Relaxed structures: Pnma GeS(100) on P63/mmc Al5C3N(0001)

5 cells of GeS(100) on 8 of Al5C3N(0001), with [011] along [1-100]; the film is strained by +1.1% and −4.7% in the plane and +0.8% along its normal. The learned potential PET-MAD placed the film on the substrate, for up to three pairs of terminations. DFT then relaxed up to 6 Å on each side of the interface, with the rest of the substrate held and the rest of the film rigid, and the same atoms of each slab alone.

The strained slab of Pnma GeS(100) alone (50 Ge and 50 S atoms), relaxed in r2SCAN+rVV10:
100
Lattice="0 5.7543 0 -13.289 0 0 0 0 38.4" pbc="T T F"
Ge -10.827 0.892 7.199
Ge -5.509 2.044 7.2
Ge -0.196 3.193 7.199
Ge -8.169 4.346 7.2
Ge -2.853 5.495 7.199
S -8.467 0.967 7.503
S -3.149 2.116 7.503
S -11.125 3.268 7.503
S -5.809 4.42 7.504
S -0.493 5.568 7.503
S -11.119 0.403 9.551
S -5.803 1.554 9.552
S -0.487 2.705 9.552
S -8.46 3.856 9.552
S -3.146 5.008 9.551
Ge -0.187 0.323 9.86
Ge -8.161 1.474 9.861
Ge -2.845 2.626 9.86
Ge -10.818 3.776 9.86
Ge -5.503 4.927 9.861
Ge -2.146 0.72 12.56
Ge -10.119 1.871 12.56
Ge -4.804 3.022 12.56
Ge -12.777 4.173 12.56
Ge -7.461 5.324 12.56
S -4.5 0.636 12.859
S -12.474 1.787 12.859
S -7.158 2.938 12.859
S -1.842 4.089 12.859
S -9.816 5.24 12.859
S -7.158 0.059 14.945
S -1.842 1.21 14.945
S -9.816 2.36 14.945
S -4.5 3.511 14.945
S -12.474 4.662 14.945
Ge -4.805 0.143 15.244
Ge -12.778 1.294 15.244
Ge -7.463 2.445 15.244
Ge -2.147 3.595 15.244
Ge -10.121 4.746 15.244
Ge -10.816 1.039 17.861
Ge -5.501 2.19 17.861
Ge -0.185 3.341 17.861
Ge -8.159 4.492 17.861
Ge -2.843 5.643 17.861
S -8.463 1.126 18.16
S -3.147 2.277 18.16
S -11.121 3.428 18.16
S -5.805 4.579 18.16
S -0.489 5.73 18.16
S -11.118 0.549 20.245
S -5.802 1.7 20.245
S -0.487 2.85 20.245
S -8.46 4.001 20.245
S -3.144 5.152 20.245
Ge -0.183 0.461 20.545
Ge -8.157 1.612 20.545
Ge -2.841 2.763 20.545
Ge -10.815 3.914 20.545
Ge -5.499 5.064 20.545
Ge -2.146 0.72 23.16
Ge -10.119 1.871 23.16
Ge -4.804 3.022 23.16
Ge -12.777 4.173 23.16
Ge -7.461 5.324 23.16
S -4.5 0.636 23.459
S -12.474 1.787 23.459
S -7.158 2.938 23.459
S -1.842 4.089 23.459
S -9.816 5.24 23.459
S -7.158 0.059 25.544
S -1.842 1.21 25.544
S -9.816 2.36 25.544
S -4.5 3.511 25.544
S -12.474 4.662 25.544
Ge -4.805 0.143 25.843
Ge -12.778 1.294 25.843
Ge -7.463 2.445 25.843
Ge -2.147 3.595 25.843
Ge -10.121 4.746 25.843
Ge -10.825 0.876 28.564
Ge -5.509 2.026 28.564
Ge -0.194 3.177 28.564
Ge -8.167 4.328 28.564
Ge -2.851 5.479 28.564
S -8.472 0.965 28.879
S -3.156 2.115 28.879
S -11.129 3.266 28.879
S -5.814 4.417 28.879
S -0.498 5.568 28.879
S -11.133 0.376 30.912
S -5.817 1.527 30.912
S -0.502 2.678 30.912
S -8.475 3.829 30.912
S -3.16 4.98 30.912
Ge -0.209 0.293 31.242
Ge -8.182 1.444 31.242
Ge -2.867 2.595 31.242
Ge -10.84 3.745 31.242
Ge -5.524 4.896 31.242

The interface (80 Al, 48 C, 50 Ge, 16 N and 50 S atoms), relaxed in r2SCAN+rVV10:
244
Lattice="0 5.7543 0 -13.289 0 0 0 0 60.48" pbc="T T F"
Al -11.629 2.876 7.274
Al -8.306 2.876 7.274
Al -4.984 2.876 7.274
Al -1.662 2.876 7.274
Al -9.967 5.753 7.274
Al -6.645 5.753 7.274
Al -3.323 5.753 7.274
Al -0.001 5.753 7.274
C -9.967 1.917 7.517
C -6.645 1.917 7.517
C -3.323 1.917 7.517
C 0 1.917 7.517
C -11.628 4.794 7.517
C -8.306 4.794 7.517
C -4.984 4.794 7.517
C -1.662 4.794 7.517
Al -13.286 1.916 9.458
Al -9.963 1.916 9.458
Al -6.641 1.916 9.458
Al -3.319 1.916 9.458
Al -11.624 4.793 9.458
Al -8.302 4.793 9.458
Al -4.98 4.793 9.458
Al -1.658 4.793 9.458
C -11.627 2.875 10.465
C -8.305 2.875 10.465
C -4.983 2.875 10.465
C -1.66 2.875 10.465
C -9.966 5.753 10.465
C -6.644 5.753 10.465
C -3.321 5.753 10.465
C 0.001 5.753 10.465
Al -11.627 0.958 11.45
Al -8.305 0.958 11.45
Al -4.983 0.958 11.45
Al -1.661 0.958 11.45
Al -9.966 3.835 11.45
Al -6.644 3.835 11.45
Al -3.322 3.835 11.45
Al 0 3.835 11.45
C -11.628 0.959 13.364
C -8.306 0.959 13.364
C -4.983 0.959 13.364
C -1.661 0.959 13.364
C -9.967 3.836 13.364
C -6.645 3.836 13.364
C -3.322 3.836 13.364
C 0 3.836 13.364
Al -9.967 0 13.656
Al -6.645 0 13.656
Al -3.322 0 13.656
Al 0 0 13.656
Al -11.628 2.877 13.656
Al -8.306 2.877 13.656
Al -4.983 2.877 13.656
Al -1.661 2.877 13.656
N -9.967 0 15.646
N -6.645 0 15.646
N -3.322 0 15.646
N 0 0 15.646
Al -11.628 0.959 15.646
Al -8.306 0.959 15.646
Al -4.983 0.959 15.646
Al -1.661 0.959 15.646
N -11.628 2.877 15.646
N -8.306 2.877 15.646
N -4.983 2.877 15.646
N -1.661 2.877 15.646
Al -9.967 3.836 15.646
Al -6.645 3.836 15.646
Al -3.322 3.836 15.646
Al 0 3.836 15.646
Al -9.967 0 17.636
Al -6.645 0 17.636
Al -3.322 0 17.636
Al 0 0 17.636
Al -11.628 2.877 17.636
Al -8.306 2.877 17.636
Al -4.983 2.877 17.636
Al -1.661 2.877 17.636
C -11.628 0.959 17.928
C -8.306 0.959 17.928
C -4.983 0.959 17.928
C -1.661 0.959 17.928
C -9.967 3.836 17.928
C -6.645 3.836 17.928
C -3.322 3.836 17.928
C 0 3.836 17.928
Al -11.628 0.959 19.844
Al -8.306 0.959 19.844
Al -4.983 0.959 19.844
Al -1.661 0.959 19.844
Al -9.967 3.836 19.844
Al -6.645 3.836 19.844
Al -3.322 3.836 19.844
Al 0 3.836 19.844
C -9.967 0 20.835
C -6.645 0 20.835
C -3.322 0 20.835
C 0 0 20.835
C -11.628 2.877 20.835
C -8.306 2.877 20.835
C -4.983 2.877 20.835
C -1.661 2.877 20.835
Al -13.286 1.92 21.831
Al -9.969 1.919 21.83
Al -6.647 1.918 21.831
Al -3.321 1.918 21.829
Al -11.628 4.796 21.834
Al -8.306 4.796 21.832
Al -4.985 4.793 21.829
Al -1.658 4.796 21.83
C -13.285 1.923 23.744
C -9.968 1.921 23.742
C -6.647 1.917 23.746
C -3.322 1.916 23.743
C -8.304 4.797 23.746
C -4.986 4.79 23.743
C -1.658 4.797 23.742
C -11.626 4.8 23.75
Al -3.325 5.749 24.049
Al -13.287 0.009 24.057
Al -9.965 0.008 24.057
Al -6.641 0 24.053
Al -11.625 2.88 24.061
Al -8.31 2.876 24.056
Al -4.985 2.873 24.053
Al -1.658 2.877 24.053
Al -3.318 1.908 25.938
Al -8.301 4.793 25.94
Al -1.663 4.796 25.936
Al -9.962 1.922 25.979
Al -6.653 1.917 25.957
Al -0.004 1.931 25.974
Al -11.627 4.805 25.954
Al -4.981 4.79 25.959
N -9.96 0.006 26.077
N -0.002 0.008 26.079
N -11.621 2.887 26.083
N -8.309 2.883 26.072
N -4.983 2.866 26.08
N -1.667 2.88 26.066
N -3.326 5.747 26.064
N -6.641 5.75 26.081
Ge -7.196 1.065 29.089
Ge -12.555 2.081 29.14
Ge -4.572 3.43 29.181
Ge -9.914 4.476 29.155
Ge -1.869 5.64 29.193
S -10.184 2.052 29.346
S -4.831 1.024 29.395
S -7.522 4.444 29.375
S -2.21 3.281 29.473
S -12.801 5.462 29.493
S -2.203 0.394 31.535
S -7.513 1.56 31.456
S -12.819 2.615 31.5
S -4.867 3.886 31.543
S -10.144 4.93 31.531
Ge -9.869 1.582 31.741
Ge -4.567 0.521 31.781
Ge -1.885 2.767 31.826
Ge -7.232 3.952 31.769
Ge -12.504 4.995 31.842
Ge -6.57 0.138 34.466
Ge -11.886 1.289 34.466
Ge -3.912 2.44 34.466
Ge -9.228 3.591 34.466
Ge -1.255 4.742 34.466
S -8.924 0.222 34.765
S -0.951 1.373 34.765
S -6.267 2.524 34.765
S -11.582 3.675 34.765
S -3.609 4.825 34.765
S -11.582 0.8 36.85
S -3.609 1.95 36.85
S -8.925 3.101 36.85
S -0.951 4.252 36.85
S -6.267 5.403 36.85
Ge -9.229 0.715 37.149
Ge -1.256 1.866 37.149
Ge -6.572 3.017 37.149
Ge -11.887 4.168 37.149
Ge -3.914 5.319 37.149
Ge -7.267 0.97 39.766
Ge -12.583 2.12 39.766
Ge -4.61 3.271 39.766
Ge -9.925 4.422 39.766
Ge -1.952 5.573 39.766
S -4.914 0.883 40.065
S -10.229 2.034 40.065
S -2.256 3.185 40.065
S -7.571 4.335 40.065
S -12.887 5.486 40.065
S -2.253 0.309 42.15
S -7.569 1.46 42.15
S -12.884 2.611 42.15
S -4.911 3.762 42.15
S -10.227 4.913 42.15
Ge -4.608 0.397 42.45
Ge -9.923 1.548 42.45
Ge -1.95 2.699 42.45
Ge -7.266 3.85 42.45
Ge -12.581 5.001 42.45
Ge -6.57 0.138 45.065
Ge -11.886 1.289 45.065
Ge -3.912 2.44 45.065
Ge -9.228 3.591 45.065
Ge -1.255 4.742 45.065
S -8.924 0.222 45.364
S -0.951 1.373 45.364
S -6.267 2.524 45.364
S -11.582 3.675 45.364
S -3.609 4.825 45.364
S -11.582 0.8 47.45
S -3.609 1.95 47.45
S -8.925 3.101 47.45
S -0.951 4.252 47.45
S -6.267 5.403 47.45
Ge -9.229 0.715 47.748
Ge -1.256 1.866 47.748
Ge -6.572 3.017 47.748
Ge -11.887 4.168 47.748
Ge -3.914 5.319 47.748
Ge -7.276 1.133 50.469
Ge -12.591 2.284 50.469
Ge -4.618 3.435 50.469
Ge -9.933 4.586 50.469
Ge -1.96 5.737 50.469
S -4.922 1.044 50.784
S -10.238 2.195 50.784
S -2.264 3.346 50.784
S -7.58 4.497 50.784
S -12.896 5.648 50.784
S -2.268 0.482 52.817
S -7.584 1.633 52.817
S -12.9 2.784 52.817
S -4.926 3.934 52.817
S -10.242 5.085 52.817
Ge -4.633 0.566 53.147
Ge -9.949 1.716 53.147
Ge -1.975 2.867 53.147
Ge -7.291 4.018 53.147
Ge -12.606 5.169 53.147
